Relaxed surfaces of HfSiS (P4/nmm)

Miller indices refer to the conventional cell with roughly a = 3.5 Å, c = 8.0 Å. A slab's termination, or an adsorbate's site, needn't be the most stable one. Unless it was free, the lattice is the bulk crystal's, which may come from another functional.

A (001) slab (2 Hf, 2 S and 2 Si atoms), relaxed in RPBE:
6
Lattice="3.5555 0 0 0 3.5555 0 0 0 21.1548" pbc="T T F"
S 2.667 2.667 7.412
Hf 0.889 0.889 8.425
Si 2.667 0.889 10.577
Si 0.889 2.667 10.577
Hf 2.667 2.667 12.73
S 0.889 0.889 13.743

A (001) slab with C added as an adsorbate (1 C, 4 Hf, 4 S and 4 Si atoms), relaxed in RPBE with the first 8 atoms held:
13
Lattice="3.5555 3.5555 0 -3.5555 3.5555 0 0 0 21.1548" pbc="T T F"
S -0.889 2.667 6.162
S 2.667 2.667 6.162
Hf 0.889 0.889 7.175
Hf 0.889 4.444 7.175
Si -0.889 0.889 9.327
Si -2.667 2.667 9.327
Si 0.889 2.667 9.327
Si -0.889 4.444 9.327
Hf -0.865 2.656 11.552
Hf 2.642 2.656 11.552
C 0.889 1.354 12.148
S 0.889 4.368 12.511
S -2.667 3.611 13.277

A (001) slab (4 Hf, 4 S and 4 Si atoms), relaxed in RPBE with the first 8 atoms held:
12
Lattice="3.5555 3.5555 0 -3.5555 3.5555 0 0 0 21.1548" pbc="T T F"
S -0.889 2.667 6.162
S 2.667 2.667 6.162
Hf 0.889 0.889 7.175
Hf 0.889 4.444 7.175
Si -0.889 0.889 9.327
Si -2.667 2.667 9.327
Si 0.889 2.667 9.327
Si -0.889 4.444 9.327
Hf -0.889 2.665 11.48
Hf -0.889 6.22 11.48
S -2.667 4.439 12.504
S 0.889 4.442 12.501

A (001) slab (4 Hf, 4 S and 4 Si atoms), relaxed in r2SCAN:
12
Lattice="3.5275 0 0 0 3.5275 0 0 0 29.0951" pbc="T T F"
S 2.646 2.646 7.421
Hf 0.882 0.882 8.417
Si 2.646 0.882 10.542
Si 0.882 2.646 10.542
Hf 2.646 2.646 12.694
S 0.882 0.882 13.58
S 2.646 2.646 15.515
Hf 0.882 0.882 16.401
Si 2.646 0.882 18.553
Si 0.882 2.646 18.553
Hf 2.646 2.646 20.678
S 0.882 0.882 21.674

A (001) slab with H added as an adsorbate (1 H, 16 Hf, 16 S and 16 Si atoms), relaxed in r2SCAN with the first 24 atoms held:
49
Lattice="7.055 0 0 0 7.055 0 0 0 29.0951" pbc="T T F"
S 2.646 2.646 6.171
S 6.173 2.646 6.171
S 2.646 6.173 6.171
S 6.173 6.173 6.171
Hf 0.882 0.882 7.167
Hf 4.409 0.882 7.167
Hf 0.882 4.409 7.167
Hf 4.409 4.409 7.167
Si 2.646 0.882 9.292
Si 6.173 0.882 9.292
Si 0.882 2.646 9.292
Si 4.409 2.646 9.292
Si 2.646 4.409 9.292
Si 6.173 4.409 9.292
Si 0.882 6.173 9.292
Si 4.409 6.173 9.292
Hf 2.646 2.646 11.444
Hf 6.173 2.646 11.444
Hf 2.646 6.173 11.444
Hf 6.173 6.173 11.444
S 0.882 0.882 12.33
S 4.409 0.882 12.33
S 0.882 4.409 12.33
S 4.409 4.409 12.33
S 2.646 2.646 14.27
S 6.173 2.646 14.263
S 2.646 6.173 14.263
S 6.173 6.173 14.266
Hf 0.884 0.884 15.156
Hf 4.407 0.884 15.156
Hf 0.884 4.407 15.156
Hf 4.407 4.407 15.156
Si 2.646 0.881 17.324
Si 6.173 0.888 17.305
Si 0.881 2.646 17.324
Si 4.41 2.646 17.324
Si 2.646 4.41 17.324
Si 6.173 4.403 17.305
Si 0.888 6.173 17.305
Si 4.403 6.173 17.305
Hf 6.173 6.173 19.433
Hf 6.173 2.646 19.473
Hf 2.646 6.173 19.473
Hf 2.646 2.646 19.56
S 0.844 0.844 20.429
S 4.447 0.844 20.429
S 0.844 4.447 20.429
S 4.447 4.447 20.429
H 2.646 2.646 21.39

A (001) slab with H added as an adsorbate (1 H, 16 Hf, 16 S and 16 Si atoms), relaxed in r2SCAN with the first 24 atoms held:
49
Lattice="7.055 0 0 0 7.055 0 0 0 29.0951" pbc="T T F"
S 2.646 2.646 6.171
S 6.173 2.646 6.171
S 2.646 6.173 6.171
S 6.173 6.173 6.171
Hf 0.882 0.882 7.167
Hf 4.409 0.882 7.167
Hf 0.882 4.409 7.167
Hf 4.409 4.409 7.167
Si 2.646 0.882 9.292
Si 6.173 0.882 9.292
Si 0.882 2.646 9.292
Si 4.409 2.646 9.292
Si 2.646 4.409 9.292
Si 6.173 4.409 9.292
Si 0.882 6.173 9.292
Si 4.409 6.173 9.292
Hf 2.646 2.646 11.444
Hf 6.173 2.646 11.444
Hf 2.646 6.173 11.444
Hf 6.173 6.173 11.444
S 0.882 0.882 12.33
S 4.409 0.882 12.33
S 0.882 4.409 12.33
S 4.409 4.409 12.33
S 2.647 2.649 14.264
S 6.172 2.649 14.264
S 2.652 6.177 14.266
S 6.167 6.177 14.266
Hf 0.882 0.871 15.139
Hf 0.882 4.427 15.136
Hf 4.409 0.883 15.157
Hf 4.409 4.412 15.158
Si 0.882 2.649 17.161
Si 2.652 0.879 17.311
Si 6.167 0.879 17.311
Si 4.409 2.647 17.305
Si 2.653 4.412 17.31
Si 6.166 4.412 17.31
Si 0.882 6.174 17.311
Si 4.409 6.176 17.321
H 0.882 2.621 18.732
Hf 2.687 2.645 19.449
Hf 6.131 2.645 19.449
Hf 2.631 6.171 19.434
Hf 6.187 6.171 19.434
S 0.882 0.853 20.488
S 4.409 0.879 20.452
S 0.882 4.429 20.488
S 4.409 4.409 20.453

A (001) slab with S added as an adsorbate (16 Hf, 17 S and 16 Si atoms), relaxed in r2SCAN with the first 24 atoms held:
49
Lattice="7.055 0 0 0 7.055 0 0 0 29.0951" pbc="T T F"
S 2.646 2.646 6.171
S 6.173 2.646 6.171
S 2.646 6.173 6.171
S 6.173 6.173 6.171
Hf 0.882 0.882 7.167
Hf 4.409 0.882 7.167
Hf 0.882 4.409 7.167
Hf 4.409 4.409 7.167
Si 2.646 0.882 9.292
Si 6.173 0.882 9.292
Si 0.882 2.646 9.292
Si 4.409 2.646 9.292
Si 2.646 4.409 9.292
Si 6.173 4.409 9.292
Si 0.882 6.173 9.292
Si 4.409 6.173 9.292
Hf 2.646 2.646 11.444
Hf 6.173 2.646 11.444
Hf 2.646 6.173 11.444
Hf 6.173 6.173 11.444
S 0.882 0.882 12.33
S 4.409 0.882 12.33
S 0.882 4.409 12.33
S 4.409 4.409 12.33
S 2.64 2.64 14.27
S 6.179 2.64 14.27
S 2.64 6.179 14.27
S 6.179 6.179 14.27
Hf 4.409 4.41 15.142
Hf 0.882 0.882 15.175
Hf 4.409 0.882 15.153
Hf 0.882 4.41 15.15
Si 2.638 0.883 17.349
Si 6.181 0.883 17.349
Si 0.882 2.649 17.331
Si 4.409 2.635 17.283
Si 2.652 4.41 17.285
Si 6.167 4.41 17.285
Si 0.882 6.171 17.331
Si 4.409 6.185 17.283
Hf 2.681 2.707 19.444
Hf 6.138 2.707 19.444
Hf 2.681 6.115 19.444
Hf 6.138 6.115 19.444
S 0.882 4.411 20.292
S 4.409 0.883 20.446
S 4.409 4.411 20.439
S 0.882 1.917 21.139
S 0.882 6.903 21.141

A (001) slab with S added as an adsorbate (16 Hf, 17 S and 16 Si atoms), relaxed in r2SCAN with the first 24 atoms held:
49
Lattice="7.055 0 0 0 7.055 0 0 0 29.0951" pbc="T T F"
S 2.646 2.646 6.171
S 6.173 2.646 6.171
S 2.646 6.173 6.171
S 6.173 6.173 6.171
Hf 0.882 0.882 7.167
Hf 4.409 0.882 7.167
Hf 0.882 4.409 7.167
Hf 4.409 4.409 7.167
Si 2.646 0.882 9.292
Si 6.173 0.882 9.292
Si 0.882 2.646 9.292
Si 4.409 2.646 9.292
Si 2.646 4.409 9.292
Si 6.173 4.409 9.292
Si 0.882 6.173 9.292
Si 4.409 6.173 9.292
Hf 2.646 2.646 11.444
Hf 6.173 2.646 11.444
Hf 2.646 6.173 11.444
Hf 6.173 6.173 11.444
S 0.882 0.882 12.33
S 4.409 0.882 12.33
S 0.882 4.409 12.33
S 4.409 4.409 12.33
S 2.644 2.644 14.269
S 6.176 2.643 14.269
S 2.645 6.174 14.271
S 6.175 6.175 14.269
Hf 0.883 0.881 15.163
Hf 4.411 0.884 15.156
Hf 0.88 4.407 15.156
Hf 4.412 4.407 15.155
Si 2.645 0.881 17.313
Si 6.171 0.884 17.32
Si 0.88 2.647 17.32
Si 4.419 2.64 17.316
Si 2.65 4.398 17.296
Si 6.179 4.4 17.316
Si 0.883 6.174 17.313
Si 4.42 6.169 17.296
Hf 2.679 2.668 19.424
Hf 2.697 6.122 19.412
Hf 6.15 6.139 19.424
Hf 6.186 2.632 19.52
S 0.868 0.896 20.323
S 4.355 0.83 20.407
S 0.934 4.464 20.407
S 4.424 4.395 20.456
S 0.032 1.731 21.996

A (001) slab with S added as an adsorbate (16 Hf, 17 S and 16 Si atoms), relaxed in r2SCAN with the first 24 atoms held:
49
Lattice="7.055 0 0 0 7.055 0 0 0 29.0951" pbc="T T F"
S 2.646 2.646 6.171
S 6.173 2.646 6.171
S 2.646 6.173 6.171
S 6.173 6.173 6.171
Hf 0.882 0.882 7.167
Hf 4.409 0.882 7.167
Hf 0.882 4.409 7.167
Hf 4.409 4.409 7.167
Si 2.646 0.882 9.292
Si 6.173 0.882 9.292
Si 0.882 2.646 9.292
Si 4.409 2.646 9.292
Si 2.646 4.409 9.292
Si 6.173 4.409 9.292
Si 0.882 6.173 9.292
Si 4.409 6.173 9.292
Hf 2.646 2.646 11.444
Hf 6.173 2.646 11.444
Hf 2.646 6.173 11.444
Hf 6.173 6.173 11.444
S 0.882 0.882 12.33
S 4.409 0.882 12.33
S 0.882 4.409 12.33
S 4.409 4.409 12.33
S 2.646 2.646 14.272
S 6.173 2.646 14.272
S 2.646 6.173 14.272
S 6.173 6.173 14.272
Hf 0.882 0.882 15.164
Hf 4.409 0.882 15.159
Hf 0.882 4.409 15.159
Hf 4.409 4.409 15.164
Si 2.645 0.882 17.311
Si 6.174 0.882 17.311
Si 0.882 2.645 17.311
Si 4.409 2.642 17.315
Si 2.642 4.409 17.315
Si 6.176 4.409 17.315
Si 0.882 6.174 17.311
Si 4.409 6.176 17.315
Hf 2.662 2.662 19.437
Hf 6.157 2.662 19.437
Hf 2.662 6.157 19.437
Hf 6.157 6.157 19.437
S 0.882 0.882 20.29
S 4.409 0.882 20.434
S 0.882 4.409 20.434
S 4.409 4.409 20.447
S 0.882 0.882 22.293

A (001) slab (16 Hf, 16 S and 16 Si atoms), relaxed in r2SCAN with the first 24 atoms held:
48
Lattice="7.055 0 0 0 7.055 0 0 0 29.0951" pbc="T T F"
S 2.646 2.646 6.171
S 6.173 2.646 6.171
S 2.646 6.173 6.171
S 6.173 6.173 6.171
Hf 0.882 0.882 7.167
Hf 4.409 0.882 7.167
Hf 0.882 4.409 7.167
Hf 4.409 4.409 7.167
Si 2.646 0.882 9.292
Si 6.173 0.882 9.292
Si 0.882 2.646 9.292
Si 4.409 2.646 9.292
Si 2.646 4.409 9.292
Si 6.173 4.409 9.292
Si 0.882 6.173 9.292
Si 4.409 6.173 9.292
Hf 2.646 2.646 11.444
Hf 6.173 2.646 11.444
Hf 2.646 6.173 11.444
Hf 6.173 6.173 11.444
S 0.882 0.882 12.33
S 4.409 0.882 12.33
S 0.882 4.409 12.33
S 4.409 4.409 12.33
S 2.646 2.644 14.269
S 6.173 2.644 14.269
S 2.646 6.172 14.269
S 6.173 6.172 14.269
Hf 0.882 0.88 15.156
Hf 4.409 0.88 15.155
Hf 0.882 4.408 15.156
Hf 4.409 4.408 15.155
Si 2.646 0.879 17.312
Si 6.173 0.879 17.312
Si 0.882 2.643 17.312
Si 4.409 2.644 17.312
Si 2.646 4.407 17.312
Si 6.173 4.407 17.312
Si 0.882 6.171 17.312
Si 4.409 6.171 17.312
Hf 2.646 2.643 19.437
Hf 6.173 2.643 19.437
Hf 2.645 6.17 19.438
Hf 6.173 6.17 19.438
S 0.882 0.877 20.436
S 4.409 0.879 20.435
S 0.882 4.406 20.435
S 4.409 4.407 20.435

A (111) slab (10 Hf, 10 S and 10 Si atoms), relaxed in r2SCAN:
30
Lattice="4.9866 0 0 2.4933 8.3881 0 0 0 25.6275" pbc="T T F"
S 2.493 2.471 7.62
Hf 4.987 1.703 7.824
Si 3.751 7.653 7.991
Si 6.223 7.653 7.991
S 4.987 4.386 8.254
Hf 2.493 5.17 8.644
Hf 2.493 0.96 9.918
S 4.987 1.801 10.252
Si 3.741 6.919 10.377
Si 6.232 6.919 10.377
S 2.493 3.646 10.703
Hf 4.987 4.474 10.95
Hf 4.987 0.187 12.293
S 2.493 1.051 12.527
Si 3.743 6.165 12.814
Si 6.23 6.165 12.814
S 4.987 2.891 13.101
Hf 2.493 3.754 13.334
Hf 4.987 7.855 14.677
S 4.987 0.295 14.925
Si 3.741 5.41 15.251
Si 6.232 5.41 15.251
S 2.493 2.14 15.375
Hf 4.987 2.981 15.71
Hf 2.493 7.159 16.983
S 4.987 7.944 17.373
Si 3.751 4.676 17.636
Si 6.223 4.676 17.636
Hf 2.493 2.238 17.803
S 4.987 1.471 18.008

A (101) slab (10 Hf, 10 S and 10 Si atoms), relaxed in r2SCAN:
30
Lattice="3.5261 0 0 0 8.7508 0 0 0 30.3042" pbc="T T F"
S 2.645 1.763 7.468
Si 2.645 6.794 7.752
Hf 0.882 0.283 8.667
Hf 2.645 4.193 8.735
Si 0.882 6.278 9.355
S 0.882 2.755 9.952
S 2.645 0.275 10.664
Si 2.645 5.549 11.099
Hf 2.645 2.861 11.887
Hf 0.882 7.523 11.944
Si 0.882 4.857 12.707
S 0.882 1.338 13.127
S 2.645 7.621 13.938
Si 2.645 4.128 14.355
Hf 2.645 1.444 15.111
Hf 0.882 6.112 15.193
Si 0.882 3.428 15.949
S 0.882 8.686 16.367
S 2.645 6.218 17.177
Si 2.645 2.699 17.597
Hf 2.645 0.033 18.36
Hf 0.882 4.695 18.417
Si 0.882 2.007 19.205
S 0.882 7.281 19.64
S 2.645 4.801 20.352
Si 2.645 1.278 20.949
Hf 0.882 3.363 21.57
Hf 2.645 7.273 21.637
Si 0.882 0.762 22.553
S 0.882 5.793 22.837

A (212) slab (14 Hf, 14 S and 14 Si atoms), relaxed in r2SCAN:
42
Lattice="7.8845 0 0 1.5769 8.6076 0 0 0 25.2482" pbc="T T F"
S 8.342 7.08 7.47
Si 7.595 2.038 7.767
Hf 2.618 8.144 8.22
Si 1.974 2.162 8.593
Hf 8.407 4.558 8.636
S 5.103 7.7 8.812
S 2.843 5.549 8.921
Si 4.322 2.471 9.209
Hf 5.885 0.163 9.337
Si 6.696 2.781 9.942
Hf 5.08 5.077 10.054
S 7.472 6.157 10.402
S 1.916 8.258 10.53
Si 1.18 3.024 10.784
Hf 2.779 0.721 10.859
Si 3.555 3.305 11.497
Hf 1.971 5.631 11.467
S 5.143 0.207 11.863
S 4.333 6.739 11.888
Si 5.899 3.608 12.243
Hf 7.47 1.348 12.339
Hf 6.722 6.163 12.909
Si 8.293 3.903 13.005
S 1.975 0.772 13.36
S 9.049 7.304 13.385
Hf 4.337 1.88 13.781
Si 2.753 4.206 13.751
Hf 3.529 6.79 14.389
Si 5.128 4.487 14.464
S 5.969 7.86 14.719
S 6.72 1.354 14.847
Hf 1.228 2.434 15.194
Si 7.496 4.73 15.306
Hf 8.307 7.349 15.911
Si 1.986 5.04 16.04
S 3.465 1.962 16.327
S 2.782 8.418 16.437
Hf 5.785 2.953 16.612
Si 4.333 5.349 16.655
Hf 5.267 7.975 17.028
Si 6.597 5.474 17.481
S 5.85 0.431 17.778

A (201) slab (12 Hf, 12 S and 12 Si atoms), relaxed in r2SCAN:
36
Lattice="3.5261 0 0 0 16.4015 0 0 0 25.3309" pbc="T T F"
Si 2.645 16.134 7.65
S 2.645 11.247 8.055
S 0.882 4.402 8.325
Hf 0.882 1.81 8.374
Si 2.645 7.741 8.952
Hf 2.645 13.646 9.027
Si 0.882 15.756 9.335
Hf 0.882 9.955 9.515
S 2.645 2.27 10.087
Hf 2.645 5.11 10.121
S 0.882 12.515 10.485
Si 0.882 7.331 10.568
Si 2.645 15.399 11.194
S 2.645 10.273 11.488
Hf 0.882 1.085 11.633
S 0.882 3.951 11.853
Si 2.645 6.915 12.397
Hf 2.645 12.947 12.395
Hf 0.882 9.002 12.936
Si 0.882 15.034 12.934
S 2.645 1.596 13.478
Hf 2.645 4.463 13.698
S 0.882 11.676 13.843
Si 0.882 6.55 14.137
S 2.645 9.434 14.846
Si 2.645 14.618 14.763
Hf 0.882 0.438 15.21
S 0.882 3.278 15.243
Hf 2.645 11.994 15.816
Si 2.645 6.193 15.996
Hf 0.882 8.303 16.304
Si 0.882 14.208 16.379
S 2.645 1.146 17.006
Hf 2.645 3.737 16.957
S 0.882 10.702 17.276
Si 0.882 5.815 17.681

A (313) slab (20 Hf, 20 S and 20 Si atoms), relaxed in r2SCAN:
60
Lattice="8.7508 0 0 -1.4208 11.0595 0 0 0 26.037" pbc="T T F"
S 0.31 9.644 7.497
Si 5.388 9.815 7.784
Hf 0.278 0.401 8.484
S 0.31 6.225 8.483
Hf 2.768 10.002 8.719
Si 5.377 6.32 8.782
Si 6.268 0.8 8.923
Hf 7.6 8.227 9.174
S 2.785 0.994 9.27
S 0.274 2.828 9.406
Hf 2.76 6.612 9.713
Si 5.55 2.936 9.825
Si 4.843 8.47 9.803
Hf 7.547 4.91 10.16
S 1.333 8.636 10.363
Hf 2.833 3.112 10.69
S -1.137 10.454 10.681
Si 4.82 5.114 10.826
Si 4.14 10.653 10.971
Hf 7.554 1.541 11.292
S 1.343 5.217 11.332
S 7.608 7.143 11.577
Hf 1.434 10.872 11.691
Si 4.866 1.756 11.95
Si 4.12 7.263 11.978
Hf 6.077 9.185 12.326
S 1.343 1.849 12.375
S 7.629 3.821 12.587
Hf 1.445 7.493 12.741
Si 4.139 3.904 12.995
Si 3.417 9.433 13.042
Hf 6.111 5.844 13.296
S -0.073 9.516 13.45
S 7.634 0.429 13.662
Hf 1.479 4.152 13.711
Si 4.11 0.521 14.087
Si 3.436 6.074 14.059
Hf 6.122 2.464 14.346
S -0.052 6.194 14.46
Hf 1.423 0.736 14.745
S 6.213 8.119 14.705
Si 3.416 2.684 15.066
Si 2.736 8.223 15.211
Hf 4.723 10.225 15.347
S -0.058 2.883 15.356
S 6.223 4.701 15.674
Hf 0.009 8.427 15.877
Si 2.713 4.867 16.234
Si 2.006 10.401 16.212
Hf 4.796 6.725 16.324
S 7.282 10.509 16.631
S 6.192 1.284 16.767
Hf -0.044 5.11 16.863
Si 2.709 1.478 17.114
Hf 4.788 3.335 17.318
Si 2.179 7.017 17.255
Hf -0.052 1.877 17.553
S 7.246 7.112 17.554
Si 2.168 3.522 18.253
S 7.246 3.693 18.54
